Monoclinic AgAlGaS3Br from first principles

AgAlGaS3Br was built from AgGa2S3I (Cm; itself a constructed crystal) by replacing I by Br, then making a 1 + 1 superlattice of Ga and Al (100) planes (on the ordered crystal's own axes).

Method
The geometry is from HSE06 (VASP, 450 eV cutoff) under symmetry constraints. Values from r2SCAN (VASP) and the machine-learned potential PET-OMAD-S follow a separate relaxation.

Computing times, on virtual CPUs of a shared Intel Xeon server
Method | k-points | One run
HSE06 (VASP) | 4×4×2 | not given
r2SCAN (VASP) | 7×7×4 | not given
MS2 (GPAW) | 7×7×4 | 7.9 min on 2 CPUs
r2SCANh (VASP) | 4×4×2 | not given
PET-OMAD-S | n/a | under 1 s on 1 CPU
One run is the wall time to compute the 7-atom cell from scratch, at fixed geometry with those k-points, plus any analysis of its bands, orbitals and charges, which differs between methods. Semilocal runs correct the energies, forces and stresses of HSE06 (VASP) for a coarse k-mesh, and a single run's time leaves them out.

The formation energy's elemental references include the Br2 molecule and the S8 molecule. The HSE06 k-mesh is coarse, which can put its gap about 0.05 eV off.

Structure
data_AgAlGaS3Br
_symmetry_space_group_name_H-M 'Cm'
_symmetry_Int_Tables_number 8
_cell_length_a 12.678
_cell_length_b 3.698
_cell_length_c 7.31
_cell_angle_alpha 90
_cell_angle_beta 98.55
_cell_angle_gamma 90
loop_
_atom_site_label
_atom_site_fract_x
_atom_site_fract_y
_atom_site_fract_z
S1 0.4416 0 0.7586
S2 0.6981 0 0.5488
S3 0.9569 0 0.3197
Al1 0.2634 0 0.7139
Ga1 0.5103 0 0.4869
Ag1 0.0012 0 0.0012
Br1 0.2225 0 0.0105

Properties
Property | Method and value
Band gap (eV) | HSE06 gives 2.75, r2SCAN gives 2.04
Formation energy (eV/atom) | HSE06 gives −0.884, r2SCAN gives −0.927, PET-OMAD-S gives −0.772
Volume per atom (Å³) | HSE06 gives 24.21, r2SCAN gives 23.83, PET-OMAD-S gives 23.14
Bulk modulus (GPa) | PET-OMAD-S gives 34

In HSE06 the gap is nearly direct; the valence edge is mainly S p and Ag d. LDA in the program GPAW disagrees on the band gap, giving 1.31 eV.

Stability
At 0 K, PET-OMAD-S finds no imaginary vibration in a supercell of 28 atoms.